Relaxed structures from a DFT study of CF2 adsorbed on α-cristobalite SiO2(101) with 4.9 single silanols per nm²

They can include metastable forms and reference structures, such as a clean host or a free molecule. Learned potentials proposed many of the starting structures, and made any amorphous part.

A slab (CF2H16O64Si32), relaxed in r2SCAN+rVV10 with the first 40 atoms held:
115
Lattice="12.8567 0 0 -2.0524 12.6918 0 0 0 25" pbc="T T F"
H 7.08 2.814 5
H 3.353 5.987 5
H -0.375 9.16 5
H 8.755 12.333 5
H 1.73 0.184 5.474
H 10.859 3.357 5.474
H 7.132 6.53 5.474
H 3.405 9.703 5.474
O 5.86 1.102 6.332
O 2.133 4.275 6.332
O 11.262 7.448 6.332
O 7.535 10.621 6.332
Si 6.589 2.542 6.355
Si 2.862 5.715 6.355
Si -0.866 8.888 6.355
Si 8.264 12.061 6.355
Si 2.254 0.294 6.843
O 9.267 0.518 6.773
Si 11.383 3.467 6.843
O 5.539 3.691 6.773
Si 7.656 6.64 6.843
O 1.812 6.864 6.773
Si 3.929 9.813 6.843
O 10.941 10.037 6.773
O 0 2.816 6.898
O 9.129 5.989 6.898
O 5.402 9.162 6.898
O 1.675 12.335 6.898
Si 5.232 0.017 7.345
O 2.383 1.84 7.29
Si 1.505 3.19 7.345
O 11.512 5.013 7.29
Si 10.634 6.363 7.345
O 7.785 8.186 7.29
Si 6.907 9.536 7.345
O 4.058 11.358 7.29
O 7.806 2.577 7.414
O 4.078 5.75 7.414
O 0.351 8.923 7.414
O 9.48 12.096 7.414
Si 9.105 1.718 7.853
O 10.407 2.673 7.864
Si 5.379 4.892 7.853
O 6.679 5.849 7.863
Si 1.652 8.066 7.852
O 2.953 9.022 7.862
Si 10.78 11.236 7.852
O -0.776 12.194 7.863
O 5.249 0.665 8.822
O 1.501 3.825 8.829
O 10.653 7.008 8.821
O 6.929 10.182 8.822
O 8.904 1.139 9.347
O 10.593 10.644 9.343
O 5.2 4.32 9.355
O 1.473 7.497 9.354
O 9.194 5.354 10.245
O 5.463 8.532 10.24
O 1.716 11.715 10.233
Si 4.571 0.429 10.261
O 0.05 2.211 10.308
Si 0.839 3.623 10.286
Si 9.977 6.773 10.262
Si 6.252 9.947 10.261
O 3.562 1.645 10.601
O -0.151 4.852 10.62
O 8.956 7.984 10.583
O 5.236 11.158 10.587
Si 9.382 1.351 10.881
Si 5.674 4.543 10.89
Si 1.942 7.73 10.888
Si 11.06 10.874 10.878
O 10.846 0.725 11.12
O -0.326 10.267 11.143
O 9.51 2.918 11.243
O 7.142 3.937 11.156
O 3.408 7.115 11.158
O 2.068 9.301 11.243
O -1.676 12.446 11.215
O 5.784 6.111 11.255
O 5.728 0.441 11.393
Si 12.385 1.117 11.395
O 2.026 3.65 11.39
Si 8.695 4.303 11.382
O 11.13 6.807 11.393
Si 4.957 7.49 11.381
O 7.408 9.967 11.393
Si 1.217 10.666 11.371
Si 3.34 2.776 11.736
Si 8.732 9.102 11.736
Si 5.001 12.273 11.741
O 8.32 0.581 11.833
O 4.615 3.764 11.837
Si -0.392 5.975 11.773
O 0.882 6.973 11.843
O 10.003 10.098 11.828
O 8.946 4.972 12.846
O 5.199 8.168 12.845
O 1.446 11.351 12.834
O 12.555 1.704 12.896
H 0.601 1.829 13.21
O 2.992 2.079 13.171
H 9.849 4.903 13.188
O -0.731 5.308 13.206
H 6.111 8.135 13.168
O 8.38 8.374 13.151
H 2.353 11.311 13.169
O 4.651 11.543 13.155
H 3.322 1.187 13.33
H 8.792 7.522 13.33
H 5.041 10.678 13.319
H -0.018 4.838 13.683
F 2.793 4.844 14.346
C 1.672 4.267 14.635
F 1.891 3.568 15.701

A slab (CF2H16O64Si32), relaxed in r2SCAN+rVV10 with the first 40 atoms held:
115
Lattice="12.8567 0 0 -2.0524 12.6918 0 0 0 25" pbc="T T F"
H 7.08 2.814 5
H 3.353 5.987 5
H -0.375 9.16 5
H 8.755 12.333 5
H 1.73 0.184 5.474
H 10.859 3.357 5.474
H 7.132 6.53 5.474
H 3.405 9.703 5.474
O 5.86 1.102 6.332
O 2.133 4.275 6.332
O 11.262 7.448 6.332
O 7.535 10.621 6.332
Si 6.589 2.542 6.355
Si 2.862 5.715 6.355
Si -0.866 8.888 6.355
Si 8.264 12.061 6.355
Si 2.254 0.294 6.843
O 9.267 0.518 6.773
Si 11.383 3.467 6.843
O 5.539 3.691 6.773
Si 7.656 6.64 6.843
O 1.812 6.864 6.773
Si 3.929 9.813 6.843
O 10.941 10.037 6.773
O 0 2.816 6.898
O 9.129 5.989 6.898
O 5.402 9.162 6.898
O 1.675 12.335 6.898
Si 5.232 0.017 7.345
O 2.383 1.84 7.29
Si 1.505 3.19 7.345
O 11.512 5.013 7.29
Si 10.634 6.363 7.345
O 7.785 8.186 7.29
Si 6.907 9.536 7.345
O 4.058 11.358 7.29
O 7.806 2.577 7.414
O 4.078 5.75 7.414
O 0.351 8.923 7.414
O 9.48 12.096 7.414
Si 5.372 4.891 7.85
Si 9.105 1.722 7.859
O 10.411 2.672 7.863
O 6.68 5.842 7.865
Si 1.652 8.065 7.851
O 2.953 9.022 7.863
Si 10.779 11.238 7.857
O -0.774 12.192 7.864
O 5.255 0.655 8.825
O 1.543 3.827 8.822
O 10.676 6.973 8.838
O 6.928 10.169 8.828
O 5.119 4.319 9.337
O 1.464 7.494 9.35
O 8.91 1.194 9.376
O 10.583 10.68 9.363
O 0.083 2.139 10.215
O 9.187 5.302 10.22
O 5.478 8.486 10.235
O 1.74 11.671 10.225
Si 4.578 0.396 10.26
Si 0.86 3.562 10.25
Si 9.994 6.706 10.274
Si 6.263 9.904 10.269
O 3.554 1.597 10.596
O -0.166 4.765 10.57
O 8.989 7.93 10.59
O 5.246 11.111 10.611
Si 9.361 1.385 10.924
Si 5.625 4.5 10.863
Si 1.928 7.7 10.888
Si 11.041 10.869 10.907
O 7.094 3.863 11.011
O 3.399 7.093 11.142
O -0.335 10.279 11.146
O 10.842 0.791 11.155
O 5.762 6.059 11.265
O 2.036 9.263 11.277
O -1.72 12.431 11.316
O 5.735 0.408 11.39
Si 12.394 1.141 11.379
O 9.453 2.934 11.381
O 2.006 3.584 11.39
Si 8.602 4.312 11.373
O 11.132 6.688 11.43
Si 4.951 7.45 11.376
O 7.425 9.908 11.394
Si 1.214 10.648 11.376
Si 3.324 2.716 11.747
Si -0.365 5.867 11.741
Si 8.745 9.036 11.748
O 8.321 0.55 11.843
O 4.594 3.712 11.834
O 0.866 6.911 11.816
O 10.002 10.053 11.841
Si 5.004 12.239 11.751
O -0.224 1.887 12.816
O 8.663 5.115 12.776
O 5.185 8.137 12.836
O 1.447 11.353 12.829
H -0.389 4.121 13.118
O 8.416 8.271 13.147
H 0.676 1.826 13.166
O 2.97 1.985 13.159
O -0.515 5.079 13.165
H 8.629 7.327 13.171
H 6.089 8.093 13.176
H 2.351 11.304 13.171
O 4.65 11.519 13.169
H 3.314 1.095 13.296
H 5.015 10.641 13.325
H 9.306 4.883 13.492
C 10.539 4.865 14.898
F 11.213 3.904 15.448
F 10.902 5.953 15.5

A slab (CF2H16O64Si32), relaxed in r2SCAN+rVV10 with the first 40 atoms held:
115
Lattice="12.8567 0 0 -2.0524 12.6918 0 0 0 25" pbc="T T F"
H 7.08 2.814 5
H 3.353 5.987 5
H -0.375 9.16 5
H 8.755 12.333 5
H 1.73 0.184 5.474
H 10.859 3.357 5.474
H 7.132 6.53 5.474
H 3.405 9.703 5.474
O 5.86 1.102 6.332
O 2.133 4.275 6.332
O 11.262 7.448 6.332
O 7.535 10.621 6.332
Si 6.589 2.542 6.355
Si 2.862 5.715 6.355
Si -0.866 8.888 6.355
Si 8.264 12.061 6.355
Si 2.254 0.294 6.843
O 9.267 0.518 6.773
Si 11.383 3.467 6.843
O 5.539 3.691 6.773
Si 7.656 6.64 6.843
O 1.812 6.864 6.773
Si 3.929 9.813 6.843
O 10.941 10.037 6.773
O 0 2.816 6.898
O 9.129 5.989 6.898
O 5.402 9.162 6.898
O 1.675 12.335 6.898
Si 5.232 0.017 7.345
O 2.383 1.84 7.29
Si 1.505 3.19 7.345
O 11.512 5.013 7.29
Si 10.634 6.363 7.345
O 7.785 8.186 7.29
Si 6.907 9.536 7.345
O 4.058 11.358 7.29
O 7.806 2.577 7.414
O 4.078 5.75 7.414
O 0.351 8.923 7.414
O 9.48 12.096 7.414
Si 9.108 1.72 7.851
O 10.408 2.677 7.862
Si 5.378 4.891 7.852
O 6.679 5.848 7.863
Si 1.65 8.065 7.851
O 2.953 9.02 7.865
Si 10.777 11.238 7.852
O -0.774 12.189 7.864
O 5.257 0.634 8.836
O 1.534 3.834 8.823
O 10.666 7.013 8.819
O 6.904 10.175 8.827
O 5.191 4.312 9.349
O 1.456 7.487 9.349
O 10.554 10.669 9.347
O 8.934 1.152 9.35
O 0.104 2.149 10.235
O 9.181 5.363 10.212
Si 4.597 0.404 10.288
Si 0.869 3.576 10.264
Si 9.982 6.769 10.253
O 5.453 8.546 10.289
Si 6.25 9.96 10.284
O 1.72 11.699 10.277
O 3.595 1.632 10.604
O -0.163 4.774 10.598
O 8.973 7.98 10.586
O 5.25 11.176 10.634
Si 9.413 1.388 10.88
Si 5.67 4.532 10.882
Si 1.921 7.686 10.886
Si 11.05 10.857 10.877
O 10.879 0.768 11.138
O 7.142 3.925 11.132
O 3.392 7.075 11.139
O -0.337 10.221 11.061
O 9.542 2.96 11.234
O 5.783 6.103 11.237
O 2.04 9.25 11.277
O -1.667 12.418 11.271
O 5.745 0.41 11.424
Si 12.431 1.118 11.378
O 2.028 3.609 11.392
Si 8.686 4.32 11.357
O 11.138 6.763 11.387
Si 4.935 7.466 11.381
O 7.43 9.965 11.388
Si 1.193 10.624 11.369
Si 3.355 2.753 11.749
Si -0.4 5.897 11.742
Si 8.737 9.088 11.747
O 8.347 0.646 11.83
O 4.619 3.758 11.839
O 0.869 6.898 11.832
O 10.015 10.077 11.844
Si 5.058 12.302 11.795
O -0.189 1.812 12.835
O 8.91 5.017 12.816
O 1.383 11.282 12.847
O 5.107 8.089 12.882
H 0.715 1.762 13.175
O 3.005 2.035 13.169
H 9.81 4.967 13.165
O -0.745 5.175 13.16
H 6.013 8.269 13.172
O 8.381 8.347 13.151
H -0.39 4.291 13.306
H 8.694 7.443 13.27
O 4.967 11.652 13.268
H 3.455 1.209 13.372
H 1.993 10.811 13.434
H 4.343 10.931 13.426
F 2.551 8.197 14.183
C 3.268 9.258 14.362
F 4.02 9.021 15.388

A slab (CF2H16O64Si32), relaxed in r2SCAN+rVV10 with the first 40 atoms held:
115
Lattice="12.8567 0 0 -2.0524 12.6918 0 0 0 25" pbc="T T F"
H 7.08 2.814 5
H 3.353 5.987 5
H -0.375 9.16 5
H 8.755 12.333 5
H 1.73 0.184 5.474
H 10.859 3.357 5.474
H 7.132 6.53 5.474
H 3.405 9.703 5.474
O 5.86 1.102 6.332
O 2.133 4.275 6.332
O 11.262 7.448 6.332
O 7.535 10.621 6.332
Si 6.589 2.542 6.355
Si 2.862 5.715 6.355
Si -0.866 8.888 6.355
Si 8.264 12.061 6.355
Si 2.254 0.294 6.843
O 9.267 0.518 6.773
Si 11.383 3.467 6.843
O 5.539 3.691 6.773
Si 7.656 6.64 6.843
O 1.812 6.864 6.773
Si 3.929 9.813 6.843
O 10.941 10.037 6.773
O 0 2.816 6.898
O 9.129 5.989 6.898
O 5.402 9.162 6.898
O 1.675 12.335 6.898
Si 5.232 0.017 7.345
O 2.383 1.84 7.29
Si 1.505 3.19 7.345
O 11.512 5.013 7.29
Si 10.634 6.363 7.345
O 7.785 8.186 7.29
Si 6.907 9.536 7.345
O 4.058 11.358 7.29
O 7.806 2.577 7.414
O 4.078 5.75 7.414
O 0.351 8.923 7.414
O 9.48 12.096 7.414
Si 10.78 11.235 7.848
Si 9.108 1.718 7.856
O 10.407 2.677 7.863
Si 5.379 4.892 7.855
O 6.679 5.849 7.863
Si 1.65 8.065 7.854
O 2.952 9.021 7.863
O -0.778 12.195 7.864
O 5.255 0.662 8.822
O 1.485 3.837 8.827
O 10.642 7.032 8.806
O 6.923 10.185 8.821
O 10.592 10.619 9.329
O 8.944 1.146 9.36
O 5.203 4.324 9.359
O 1.464 7.496 9.357
O 9.191 5.387 10.241
Si 9.962 6.812 10.245
O 5.436 8.559 10.246
O 1.696 11.738 10.24
Si 4.56 0.448 10.256
O 0.015 2.241 10.303
Si 0.823 3.647 10.285
Si 6.235 9.968 10.258
O 3.564 1.68 10.564
O -0.168 4.869 10.642
O 8.931 8.016 10.562
O 5.231 11.193 10.574
Si 9.382 1.386 10.904
Si 5.662 4.561 10.897
Si 1.924 7.738 10.893
Si 11.05 10.871 10.861
O -1.691 12.452 11.144
O 10.844 0.781 11.226
O 9.497 2.958 11.245
O 7.135 3.973 11.18
O 5.763 6.132 11.25
O 3.39 7.128 11.168
O 2.054 9.313 11.23
O -0.337 10.277 11.154
O 5.71 0.46 11.396
Si 12.406 1.129 11.39
O 2.011 3.657 11.385
Si 8.689 4.347 11.388
O 11.131 6.88 11.353
Si 4.937 7.511 11.385
O 7.388 9.991 11.395
Si 1.206 10.678 11.373
Si 3.328 2.787 11.724
Si 8.713 9.123 11.728
Si 4.99 12.298 11.736
O 8.302 0.617 11.835
O 4.604 3.773 11.84
Si -0.426 6.01 11.773
O 9.984 10.12 11.82
O 0.863 6.987 11.855
O 8.957 5.027 12.843
O 5.185 8.188 12.848
O 1.443 11.352 12.839
O -0.101 1.667 12.892
H 0.852 1.709 13.076
O 2.953 2.034 13.124
H 9.887 5.058 13.122
O 8.369 8.385 13.139
O 4.647 11.557 13.145
O 11.979 5.385 13.19
H 6.095 8.147 13.173
H 2.349 11.306 13.173
H 3.38 1.19 13.308
H 8.771 7.525 13.307
H 5.038 10.691 13.303
H -0.413 4.691 13.709
C -0.271 3.233 14.94
F 11.46 2.726 15.328
F 0.656 2.52 15.5

A slab (CF2H16O64Si32), relaxed in r2SCAN+rVV10 with the first 40 atoms held:
115
Lattice="12.8567 0 0 -2.0524 12.6918 0 0 0 25" pbc="T T F"
H 7.08 2.814 5
H 3.353 5.987 5
H -0.375 9.16 5
H 8.755 12.333 5
H 1.73 0.184 5.474
H 10.859 3.357 5.474
H 7.132 6.53 5.474
H 3.405 9.703 5.474
O 5.86 1.102 6.332
O 2.133 4.275 6.332
O 11.262 7.448 6.332
O 7.535 10.621 6.332
Si 6.589 2.542 6.355
Si 2.862 5.715 6.355
Si -0.866 8.888 6.355
Si 8.264 12.061 6.355
Si 2.254 0.294 6.843
O 9.267 0.518 6.773
Si 11.383 3.467 6.843
O 5.539 3.691 6.773
Si 7.656 6.64 6.843
O 1.812 6.864 6.773
Si 3.929 9.813 6.843
O 10.941 10.037 6.773
O 0 2.816 6.898
O 9.129 5.989 6.898
O 5.402 9.162 6.898
O 1.675 12.335 6.898
Si 5.232 0.017 7.345
O 2.383 1.84 7.29
Si 1.505 3.19 7.345
O 11.512 5.013 7.29
Si 10.634 6.363 7.345
O 7.785 8.186 7.29
Si 6.907 9.536 7.345
O 4.058 11.358 7.29
O 7.806 2.577 7.414
O 4.078 5.75 7.414
O 0.351 8.923 7.414
O 9.48 12.096 7.414
Si 9.109 1.721 7.848
O 10.408 2.677 7.863
Si 5.378 4.892 7.854
O 6.679 5.848 7.863
Si 1.649 8.065 7.853
O 2.954 9.018 7.865
Si 10.776 11.236 7.853
O -0.774 12.188 7.864
O 5.257 0.628 8.84
O 1.536 3.831 8.823
O 10.669 7.009 8.82
O 6.905 10.183 8.825
O 8.934 1.146 9.346
O 1.448 7.487 9.348
O 10.545 10.664 9.344
O 5.194 4.324 9.356
O 0.134 2.124 10.234
O 9.21 5.335 10.211
O 5.5 8.487 10.247
Si 4.589 0.369 10.285
Si 0.883 3.559 10.269
Si 10.001 6.748 10.258
Si 6.276 9.911 10.281
O 1.75 11.649 10.259
O 3.585 1.586 10.626
O -0.157 4.743 10.614
O 8.982 7.948 10.602
O 5.248 11.091 10.688
Si 9.44 1.372 10.868
Si 5.681 4.508 10.892
Si 1.926 7.672 10.884
Si 11.06 10.834 10.871
O -0.329 10.191 11.025
O 10.902 0.746 11.113
O 7.16 3.908 11.116
O 3.407 7.062 11.093
O 9.556 2.935 11.244
O 5.786 6.072 11.296
O 2.047 9.228 11.295
O -1.65 12.392 11.273
O 5.749 0.376 11.422
Si 12.454 1.094 11.375
O 2.051 3.595 11.388
Si 8.704 4.301 11.358
O 11.161 6.749 11.385
Si 4.945 7.442 11.359
O 7.45 9.933 11.384
Si 1.19 10.6 11.374
O 8.375 0.605 11.814
Si 3.361 2.722 11.761
O 4.643 3.705 11.837
Si -0.385 5.877 11.751
O 0.895 6.863 11.831
Si 8.757 9.061 11.76
O 10.032 10.05 11.844
Si 5.07 12.288 11.767
O -0.185 1.786 12.832
O 8.92 4.995 12.816
O 5.099 8.148 12.832
O 1.31 11.273 12.842
H 0.707 1.72 13.198
O 2.997 2.031 13.187
H 9.815 4.937 13.178
O -0.746 5.171 13.172
H 5.995 8.195 13.198
O 8.387 8.333 13.165
H 8.744 7.453 13.325
H 4.288 9.682 13.303
H 2.116 11.019 13.324
H 3.444 1.212 13.425
H -0.356 4.31 13.358
C 4.841 11.536 13.51
O 3.903 10.535 13.606
F 6.036 11.068 14.003
F 4.418 12.519 14.361
